Relaxed structures from a DFT study of an O vacancy in a stack of orthorhombic Hf0.5Zr0.5O2 between TiN(111) electrodes

They can include metastable forms and reference structures, such as a clean host or a free molecule. Learned potentials proposed many of the starting structures, and made any amorphous part.

A periodic cell (Hf36N60O143Ti80Zr36, net moment 2.2 μB), relaxed in HSE06:
355
Lattice="15.1531 0 0 0 10.5307 0 -2.4378 1.1262 24.9902" pbc="T T T"
Ti 5.695 0.148 0.037
Ti 11.759 0.111 0.007
Ti 8.792 0.205 0.042
Ti 1.108 2.778 0.022
Ti 4.117 2.844 0.043
Ti 10.172 2.767 0.046
Ti 2.651 5.413 0.048
Ti 5.695 5.446 0.036
Ti 1.124 8.058 0.022
Ti 4.153 8.119 0.019
Ti 10.271 8.081 0.018
Ti 2.659 0.167 0.058
N 1.122 1.01 1.145
N 10.284 1.038 1.13
N 4.197 1.072 1.131
N 7.19 1.102 1.071
N 13.267 1.05 1.103
N 5.654 3.713 1.092
N 8.714 3.704 1.097
N 11.735 3.67 1.103
N 14.771 3.651 1.12
N 1.124 6.281 1.139
N 4.18 6.338 1.131
N 10.246 6.31 1.056
N 13.244 6.298 1.093
N 7.195 6.357 1.086
N 11.774 8.919 1.109
N 14.788 8.918 1.145
N 5.668 8.971 1.117
N 8.714 8.953 1.091
N 2.62 3.671 1.164
N 2.635 8.935 1.163
Ti 7.178 4.545 2.243
Ti 13.28 4.544 2.246
Ti 8.725 7.169 2.25
Ti 2.639 1.909 2.318
Ti 8.735 1.916 2.271
Ti 11.722 1.942 2.289
Ti 14.767 1.927 2.312
Ti 5.686 2.022 2.29
Ti 4.19 4.577 2.315
Ti 10.246 4.605 2.255
Ti 2.644 7.159 2.317
Ti 11.726 7.202 2.292
Ti 14.76 7.177 2.307
Ti 5.704 7.283 2.284
Ti 4.196 9.841 2.31
Ti 7.163 9.83 2.259
Ti 13.291 9.801 2.265
Ti 10.237 9.858 2.313
Ti 1.153 4.531 2.379
Ti 1.107 9.785 2.358
N 5.677 0.198 3.52
N 8.724 0.192 3.512
N 11.752 0.171 3.542
N 7.2 2.812 3.511
N 10.234 2.804 3.529
N 13.256 2.8 3.538
N 11.749 5.43 3.52
N 5.677 5.46 3.516
N 8.729 5.454 3.492
N 7.214 8.077 3.516
N 10.241 8.059 3.513
N 13.257 8.059 3.549
N 2.642 0.169 3.554
N 14.775 0.174 3.564
N 1.129 2.796 3.572
N 4.159 2.814 3.56
N 2.646 5.441 3.564
N 14.771 5.424 3.554
N 1.134 8.062 3.569
N 4.163 8.069 3.553
Ti 7.215 1.011 4.701
Ti 8.7 3.715 4.701
Ti 7.199 6.274 4.714
Ti 8.709 8.95 4.706
Ti 4.142 1.028 4.793
Ti 13.205 0.996 4.794
Ti 1.146 1.079 4.823
Ti 10.227 1.087 4.81
Ti -0.393 3.679 4.791
Ti 2.66 3.721 4.765
Ti 5.677 3.67 4.798
Ti 11.744 3.654 4.777
Ti 4.123 6.293 4.792
Ti 13.205 6.265 4.785
Ti 1.151 6.351 4.83
Ti 10.246 6.367 4.773
Ti -0.395 8.947 4.8
Ti 5.704 8.947 4.796
Ti 11.744 8.922 4.79
Ti 2.684 8.993 4.784
N 7.212 4.565 5.843
N 5.73 1.934 5.929
N 8.703 1.939 5.917
N 10.225 4.537 5.935
N 5.689 7.19 5.931
N 8.706 7.169 5.93
N 4.181 9.81 5.942
N 10.222 9.793 5.939
N 7.198 9.884 5.896
N -0.409 1.927 5.979
N 2.668 1.891 5.999
N 11.764 1.94 5.954
N 4.184 4.547 5.989
N 1.137 4.569 5.97
N 13.215 4.581 5.984
N -0.415 7.188 5.971
N 2.664 7.159 5.988
N 11.757 7.207 5.956
N 1.124 9.829 5.969
N 13.206 9.848 5.988
Ti 7.265 2.9 7.003
Ti 5.791 5.418 6.98
Ti 8.665 5.357 7.039
Ti 7.245 8.138 6.98
Ti 5.645 10.744 6.997
Ti 8.683 10.685 7.035
Ti 10.26 2.736 7.107
Ti 1.142 2.828 7.139
Ti 4.216 2.787 7.129
Ti 13.279 2.858 7.081
Ti -0.411 5.429 7.092
Ti 11.675 5.491 7.076
Ti 10.257 7.994 7.108
Ti 1.123 8.082 7.129
Ti 4.207 8.105 7.093
Ti 13.278 8.125 7.069
Ti -0.436 10.697 7.099
Ti 11.671 10.767 7.095
Ti 2.672 5.303 7.201
Ti 2.695 10.55 7.194
O 5.84 9.014 8.119
O 5.859 3.685 8.175
O 7.201 6.348 8.156
O 1.25 1.109 8.323
O 1.197 6.402 8.344
O -0.506 3.548 8.38
O 8.739 3.62 8.414
O 9.988 6.252 8.418
O -0.52 8.825 8.363
O 4.238 0.927 8.456
O 9.865 1.016 8.475
O 8.761 8.795 8.48
Zr 2.674 2.288 9.525
Zr 10.481 4.482 9.527
Zr 10.503 9.771 9.529
Zr 0.725 4.745 9.559
Zr 2.606 7.58 9.556
Zr 0.705 10.011 9.555
Zr 8.076 1.838 9.745
Zr 4.815 9.657 9.75
Zr 13.062 1.691 9.819
Zr 4.913 4.422 9.81
Zr 13.031 6.974 9.833
Zr 8.07 7.126 9.802
O 6.668 0.609 10.628
O 6.624 3.177 10.717
O 11.693 3.172 10.709
O 6.638 5.858 10.711
O 6.594 8.447 10.708
O 11.656 8.429 10.711
O 11.684 0.539 10.843
O 11.67 5.799 10.838
O 1.742 0.746 10.99
O 1.368 3.295 10.953
O -0.855 5.545 11.016
O 9.148 5.751 11.029
O 1.726 6.006 11.021
O 1.301 8.576 10.997
O -0.847 10.799 11.043
O 4.004 2.924 11.126
O 9.158 3.085 11.122
O 9.163 11.006 11.053
O 3.948 8.177 11.212
O 9.112 8.32 11.245
O 14.011 2.79 11.399
O 13.973 8.041 11.407
O 4.357 10.722 11.535
O 4.354 5.452 11.579
Hf 5.512 1.799 12.007
Hf 12.879 4.388 12.042
Hf 7.728 4.467 11.959
Hf 5.486 7.082 12.03
Hf 7.727 9.74 11.952
Hf 12.874 9.653 12.049
Hf 10.547 1.827 12.06
Hf 2.693 4.464 12.149
Hf 10.544 7.07 12.103
Hf 2.694 9.721 12.128
Hf 0.455 1.807 12.187
Hf 0.436 7.077 12.204
O 6.844 0.634 13.25
O 11.525 3.214 13.31
O 6.446 3.289 13.265
O 11.853 5.832 13.336
O 6.856 5.911 13.284
O 6.457 8.549 13.272
O 11.513 8.487 13.309
O 11.862 11.107 13.333
O 1.433 3.163 13.454
O 1.733 5.795 13.488
O 1.426 8.427 13.473
O 1.736 11.063 13.475
O 8.841 3.967 13.72
O 9.496 1.344 13.782
O -1.245 3.942 13.848
O 9.479 6.587 13.821
O -1.251 9.204 13.848
O 8.836 9.26 13.778
O -0.644 1.26 13.891
O 4.489 1.388 13.885
O 3.782 3.953 13.902
O -0.653 6.524 13.904
O 4.496 6.651 13.921
O 3.778 9.22 13.909
Zr 7.838 2.25 14.571
Zr 12.89 2.191 14.636
Zr 10.448 4.787 14.648
Zr 5.449 4.864 14.579
Zr 7.816 7.516 14.577
Zr 12.873 7.455 14.643
Zr 5.431 10.134 14.571
Zr 10.476 10.111 14.611
Zr 2.826 2.18 14.715
Zr 0.377 4.796 14.749
Zr 2.816 7.448 14.722
Zr 0.382 10.063 14.736
O 6.842 0.873 15.867
O 11.853 0.863 15.91
O 6.563 3.508 15.855
O 11.51 3.473 15.911
O 6.846 6.139 15.877
O 11.848 6.117 15.911
O 6.471 8.775 15.86
O 11.507 8.763 15.886
O 1.755 0.869 15.997
O 1.431 3.49 16.019
O 1.755 6.134 16.007
O 1.414 8.759 16.025
O 8.872 8.106 16.344
O -1.232 2.816 16.395
O 3.847 2.832 16.418
O 4.442 5.434 16.368
O 9.474 5.412 16.402
O -1.247 8.07 16.405
O 3.813 8.089 16.436
O 4.427 10.712 16.359
O 9.445 10.777 16.36
O -0.638 5.447 16.47
O -0.643 10.714 16.46
Hf 5.496 1.898 17.127
Hf 10.495 1.924 17.142
Hf 5.48 7.173 17.12
Hf 7.809 9.807 17.145
Hf 2.797 4.547 17.221
Hf 12.857 4.526 17.189
Hf 7.813 4.55 17.173
Hf 10.504 7.176 17.153
Hf 2.791 9.811 17.22
Hf 12.85 9.792 17.18
Hf 0.41 1.897 17.256
Hf 0.407 7.165 17.266
O 6.49 3.244 18.427
O 6.492 8.507 18.434
O 11.509 8.521 18.445
O 11.511 3.265 18.457
O 1.719 5.818 18.522
O 6.796 5.885 18.465
O 11.833 5.896 18.465
O 1.719 11.087 18.513
O 6.794 11.143 18.462
O 11.822 11.158 18.461
O 1.442 3.189 18.582
O 1.444 8.458 18.587
O 4.407 1.349 18.799
O 4.4 6.617 18.787
O 9.445 1.392 18.871
O -1.254 3.979 18.916
O 3.824 3.963 18.921
O 8.847 3.993 18.919
O 9.441 6.632 18.876
O -1.26 9.245 18.913
O 3.826 9.236 18.927
O 8.841 9.272 18.894
O -0.652 1.346 18.988
O -0.647 6.615 19.002
Zr 7.827 2.242 19.747
Zr 12.862 2.252 19.737
Zr 5.425 4.879 19.699
Zr 10.47 4.903 19.724
Zr 7.826 7.495 19.729
Zr 12.858 7.523 19.739
Zr 5.415 10.159 19.712
Zr 10.455 10.168 19.726
Zr 2.861 2.182 19.788
Zr 0.37 4.825 19.799
Zr 2.871 7.444 19.789
Zr 0.366 10.094 19.788
O 1.675 0.963 21.036
O 6.434 3.572 21.01
O 11.414 3.566 21.067
O 4.185 5.785 21.135
O 1.685 6.229 21.054
O 6.753 6.169 21.118
O 11.864 6.195 21.074
O 6.424 8.811 21.066
O 11.432 8.839 21.058
O 6.725 11.45 21.115
O 11.882 11.467 21.082
O 1.407 3.601 21.228
O 1.391 8.863 21.224
O 4.172 11.048 21.157
O 8.91 8.217 21.349
O -1.27 2.978 21.415
O 3.868 3.099 21.417
O 9.396 5.635 21.393
O -1.271 8.242 21.42
O 3.859 8.349 21.427
O 9.409 10.924 21.376
O 8.849 2.942 21.464
O -0.729 5.527 21.476
O -0.725 10.792 21.473
Hf 7.886 9.824 22.142
Hf 0.258 1.932 22.204
Hf 7.878 4.624 22.189
Hf 2.827 4.739 22.241
Hf 0.251 7.194 22.207
Hf 5.332 7.239 22.247
Hf 2.801 9.972 22.222
Hf 5.32 2.013 22.251
Hf 10.494 2.036 22.296
Hf 12.785 4.652 22.298
Hf 10.473 7.287 22.301
Hf 12.79 9.914 22.29
O 12.179 3.047 23.621
O 4.628 5.704 23.636
O 11.095 5.678 23.613
O 12.176 8.309 23.619
O 11.049 10.952 23.618
O 6.378 3.06 23.677
O 1.663 5.761 23.679
O 1.661 11.049 23.662
O 4.777 11.084 23.68
O 7.774 11.002 23.8
O 0.257 3.077 23.868
O 0.269 8.336 23.875
Ti 10.763 3.912 24.931
Ti 4.748 4.047 24.946
Ti 9.316 6.508 24.944
Ti 6.253 6.604 24.938
Ti 12.374 1.253 24.978
Ti 12.384 6.525 24.978
Ti 10.869 9.176 24.986
Ti 4.718 9.31 24.955

A periodic cell (Hf36N60O143Ti80Zr36, net moment 1.2 μB), relaxed in HSE06:
355
Lattice="15.1531 0 0 0 10.5307 0 -2.4378 1.1262 24.9902" pbc="T T T"
Ti 5.689 0.15 0.04
Ti 11.76 0.109 0.002
Ti 8.788 0.198 0.043
Ti 1.109 2.783 0.021
Ti 4.13 2.843 0.032
Ti 10.169 2.765 0.043
Ti 2.65 5.414 0.048
Ti 5.688 5.453 0.028
Ti 1.122 8.058 0.022
Ti 4.149 8.118 0.026
Ti 10.266 8.084 0.028
Ti 2.663 0.168 0.063
N 1.123 1.012 1.144
N 10.282 1.037 1.127
N 4.193 1.071 1.135
N 7.189 1.097 1.072
N 13.264 1.051 1.105
N 5.653 3.72 1.098
N 8.715 3.705 1.09
N 11.736 3.669 1.097
N 14.772 3.654 1.121
N 1.123 6.283 1.14
N 4.175 6.34 1.131
N 10.241 6.306 1.05
N 13.243 6.3 1.092
N 7.191 6.356 1.086
N 11.772 8.921 1.11
N 14.785 8.918 1.145
N 5.667 8.972 1.119
N 8.71 8.951 1.09
N 2.62 3.671 1.164
N 2.631 8.937 1.164
Ti 7.184 4.541 2.236
Ti 13.279 4.544 2.247
Ti 8.731 7.174 2.248
Ti 2.644 1.906 2.32
Ti 8.727 1.916 2.269
Ti 11.717 1.944 2.289
Ti 14.767 1.931 2.31
Ti 5.682 2.014 2.292
Ti 4.183 4.583 2.316
Ti 10.253 4.61 2.261
Ti 2.643 7.16 2.318
Ti 11.721 7.204 2.297
Ti 14.755 7.18 2.309
Ti 5.704 7.281 2.287
Ti 4.192 9.837 2.309
Ti 7.166 9.819 2.261
Ti 13.287 9.806 2.263
Ti 10.236 9.865 2.315
Ti 1.138 4.535 2.38
Ti 1.105 9.784 2.357
N 5.676 0.2 3.519
N 8.723 0.191 3.512
N 11.751 0.173 3.541
N 7.2 2.818 3.506
N 10.232 2.806 3.525
N 13.255 2.801 3.538
N 11.748 5.431 3.521
N 5.676 5.46 3.513
N 8.725 5.453 3.49
N 7.211 8.078 3.518
N 10.239 8.062 3.515
N 13.258 8.062 3.549
N 2.64 0.172 3.554
N 14.774 0.175 3.563
N 1.13 2.799 3.57
N 4.158 2.816 3.557
N 2.643 5.441 3.563
N 14.77 5.426 3.556
N 1.132 8.064 3.569
N 4.162 8.069 3.553
Ti 7.22 1.018 4.696
Ti 8.704 3.713 4.701
Ti 7.194 6.278 4.71
Ti 8.711 8.947 4.707
Ti 4.141 1.031 4.794
Ti 13.204 0.997 4.794
Ti 1.141 1.08 4.825
Ti 10.227 1.088 4.809
Ti -0.394 3.681 4.793
Ti 2.659 3.723 4.766
Ti 5.676 3.674 4.794
Ti 11.742 3.659 4.777
Ti 4.123 6.295 4.793
Ti 13.207 6.264 4.782
Ti 1.154 6.351 4.829
Ti 10.24 6.367 4.78
Ti 11.747 8.923 4.786
Ti -0.398 8.95 4.802
Ti 2.679 8.996 4.781
Ti 5.699 8.954 4.796
N 7.212 4.569 5.844
N 5.728 1.935 5.927
N 8.703 1.944 5.915
N 10.226 4.539 5.935
N 5.687 7.194 5.929
N 8.704 7.173 5.931
N 4.178 9.812 5.943
N 10.221 9.795 5.94
N 7.199 9.886 5.895
N -0.411 1.929 5.981
N 2.667 1.892 5.996
N 11.763 1.943 5.955
N 4.183 4.548 5.986
N 1.136 4.571 5.971
N 13.214 4.583 5.985
N -0.416 7.19 5.971
N 2.662 7.162 5.989
N 11.757 7.208 5.955
N 1.124 9.832 5.968
N 13.206 9.85 5.988
Ti 7.259 2.899 7.001
Ti 5.784 5.42 6.981
Ti 8.664 5.366 7.035
Ti 7.242 8.133 6.981
Ti 5.646 10.745 6.997
Ti 8.681 10.695 7.032
Ti 10.255 2.741 7.103
Ti 1.145 2.828 7.139
Ti 4.215 2.791 7.131
Ti 13.28 2.86 7.08
Ti -0.411 5.432 7.092
Ti 11.677 5.492 7.079
Ti 10.256 8.004 7.11
Ti 1.122 8.088 7.129
Ti 4.207 8.105 7.09
Ti 13.275 8.127 7.07
Ti -0.433 10.699 7.096
Ti 11.671 10.766 7.096
Ti 2.673 5.309 7.198
Ti 2.696 10.557 7.189
O 5.837 9.02 8.116
O 5.858 3.685 8.172
O 7.191 6.349 8.156
O 1.251 1.11 8.322
O 1.198 6.404 8.343
O -0.506 3.551 8.379
O 8.739 3.619 8.413
O 9.971 6.256 8.428
O -0.522 8.824 8.365
O 4.236 0.925 8.454
O 9.858 1.017 8.476
O 8.762 8.798 8.483
Zr 2.675 2.29 9.526
Zr 10.484 4.483 9.529
Zr 10.507 9.771 9.529
Zr 0.73 4.744 9.558
Zr 2.606 7.579 9.557
Zr 0.706 10.011 9.554
Zr 8.079 1.837 9.743
Zr 13.064 1.689 9.82
Zr 4.911 4.419 9.809
Zr 13.031 6.972 9.831
Zr 8.083 7.118 9.795
Zr 4.819 9.651 9.754
O 6.669 0.607 10.625
O 6.624 3.176 10.715
O 11.694 3.171 10.708
O 6.646 5.857 10.711
O 6.592 8.447 10.704
O 11.655 8.428 10.71
O 11.685 0.538 10.844
O 11.672 5.798 10.84
O 1.744 0.745 10.989
O 1.366 3.295 10.954
O -0.853 5.542 11.014
O 9.154 5.744 11.032
O 1.727 6.006 11.02
O 1.299 8.576 10.998
O -0.845 10.796 11.044
O 4.003 2.922 11.13
O 9.158 3.081 11.122
O 9.164 11.002 11.053
O 3.948 8.175 11.215
O 9.109 8.314 11.248
O 14.01 2.786 11.401
O 13.971 8.036 11.41
O 4.359 10.72 11.534
O 4.359 5.451 11.578
Hf 7.727 9.737 11.948
Hf 5.514 1.798 12.004
Hf 12.881 4.387 12.043
Hf 7.729 4.466 11.958
Hf 5.491 7.08 12.026
Hf 12.875 9.652 12.049
Hf 10.547 1.825 12.061
Hf 2.695 4.464 12.146
Hf 10.546 7.068 12.105
Hf 2.694 9.72 12.129
Hf 0.456 1.805 12.187
Hf 0.437 7.076 12.205
O 6.846 0.633 13.248
O 11.527 3.213 13.31
O 6.447 3.288 13.264
O 11.855 5.831 13.337
O 6.858 5.911 13.284
O 6.457 8.548 13.27
O 11.515 8.486 13.31
O 11.863 11.106 13.333
O 1.435 3.163 13.455
O 1.735 5.794 13.487
O 1.428 8.426 13.473
O 1.737 11.063 13.474
O 8.842 3.967 13.722
O 9.497 1.344 13.782
O -1.244 3.941 13.849
O 9.481 6.587 13.824
O -1.249 9.204 13.849
O 8.837 9.26 13.778
O -0.642 1.26 13.893
O 4.492 1.388 13.885
O 3.783 3.953 13.903
O -0.651 6.523 13.905
O 4.498 6.651 13.922
O 3.779 9.221 13.91
Zr 7.837 2.248 14.568
Zr 12.892 2.19 14.636
Zr 10.45 4.786 14.647
Zr 5.449 4.864 14.579
Zr 7.816 7.516 14.576
Zr 12.875 7.454 14.643
Zr 5.432 10.134 14.57
Zr 10.476 10.111 14.611
Zr 2.828 2.18 14.714
Zr 0.38 4.796 14.749
Zr 2.818 7.447 14.721
Zr 0.384 10.063 14.737
O 6.844 0.872 15.865
O 11.855 0.862 15.911
O 6.566 3.507 15.854
O 11.511 3.472 15.912
O 6.848 6.139 15.878
O 11.851 6.116 15.911
O 6.472 8.774 15.859
O 11.509 8.762 15.886
O 1.758 0.869 15.997
O 1.433 3.489 16.02
O 1.758 6.133 16.007
O 1.416 8.758 16.026
O 8.873 8.107 16.344
O -1.231 2.816 16.397
O 3.849 2.832 16.419
O 4.444 5.434 16.369
O 9.477 5.412 16.402
O -1.245 8.071 16.406
O 3.814 8.088 16.437
O 4.429 10.712 16.36
O 9.447 10.778 16.36
O -0.635 5.447 16.471
O -0.64 10.714 16.461
Hf 5.499 1.898 17.125
Hf 10.498 1.923 17.143
Hf 5.482 7.173 17.12
Hf 7.811 9.807 17.143
Hf 2.799 4.547 17.221
Hf 12.859 4.526 17.19
Hf 7.814 4.551 17.173
Hf 10.506 7.176 17.152
Hf 2.793 9.811 17.219
Hf 12.852 9.793 17.18
Hf 0.413 1.897 17.257
Hf 0.409 7.165 17.266
O 6.492 3.245 18.427
O 6.493 8.508 18.434
O 11.511 8.521 18.445
O 11.514 3.266 18.459
O 1.72 5.818 18.521
O 6.798 5.886 18.464
O 11.835 5.896 18.465
O 1.721 11.088 18.515
O 6.797 11.144 18.462
O 11.825 11.158 18.462
O 1.444 3.19 18.584
O 1.445 8.459 18.587
O 4.41 1.35 18.798
O 4.402 6.617 18.789
O 9.447 1.394 18.873
O -1.252 3.981 18.918
O 3.825 3.964 18.923
O 8.848 3.995 18.92
O 9.443 6.634 18.875
O -1.258 9.247 18.914
O 3.828 9.237 18.925
O 8.843 9.273 18.892
O -0.649 1.347 18.99
O -0.645 6.615 19.002
Zr 7.828 2.242 19.748
Zr 12.864 2.254 19.738
Zr 5.428 4.88 19.699
Zr 10.472 4.904 19.723
Zr 7.83 7.495 19.728
Zr 12.86 7.525 19.739
Zr 5.417 10.161 19.711
Zr 10.455 10.168 19.726
Zr 2.864 2.182 19.789
Zr 0.373 4.827 19.8
Zr 2.872 7.446 19.787
Zr 0.368 10.095 19.79
O 1.676 0.965 21.039
O 6.435 3.573 21.011
O 11.415 3.568 21.068
O 4.191 5.787 21.139
O 1.688 6.231 21.053
O 6.756 6.172 21.114
O 11.866 6.197 21.074
O 6.425 8.812 21.068
O 11.435 8.841 21.057
O 6.726 11.45 21.114
O 11.883 11.469 21.084
O 1.407 3.604 21.232
O 1.392 8.866 21.228
O 4.171 11.05 21.153
O 8.915 8.219 21.346
O -1.269 2.98 21.418
O 3.869 3.1 21.418
O 9.398 5.639 21.393
O -1.268 8.244 21.42
O 3.86 8.353 21.424
O 9.41 10.925 21.377
O 8.85 2.945 21.465
O -0.726 5.53 21.477
O -0.723 10.795 21.474
Hf 7.889 9.82 22.144
Hf 0.26 1.935 22.203
Hf 7.879 4.63 22.185
Hf 2.831 4.742 22.243
Hf 0.255 7.196 22.207
Hf 5.334 7.243 22.244
Hf 2.805 9.974 22.225
Hf 5.32 2.011 22.251
Hf 10.494 2.037 22.296
Hf 12.785 4.656 22.299
Hf 10.476 7.288 22.302
Hf 12.791 9.915 22.289
O 12.177 3.05 23.623
O 4.624 5.702 23.64
O 11.097 5.68 23.612
O 12.175 8.311 23.618
O 11.045 10.953 23.62
O 6.373 3.055 23.681
O 1.658 5.774 23.676
O 1.66 11.048 23.665
O 4.769 11.079 23.677
O 7.769 11 23.8
O 0.26 3.076 23.87
O 0.266 8.338 23.876
Ti 10.774 3.91 24.942
Ti 4.735 4.038 24.938
Ti 9.316 6.512 24.949
Ti 6.242 6.607 24.933
Ti 12.373 1.254 24.978
Ti 12.384 6.525 24.977
Ti 10.87 9.179 24.985
Ti 4.709 9.305 24.954
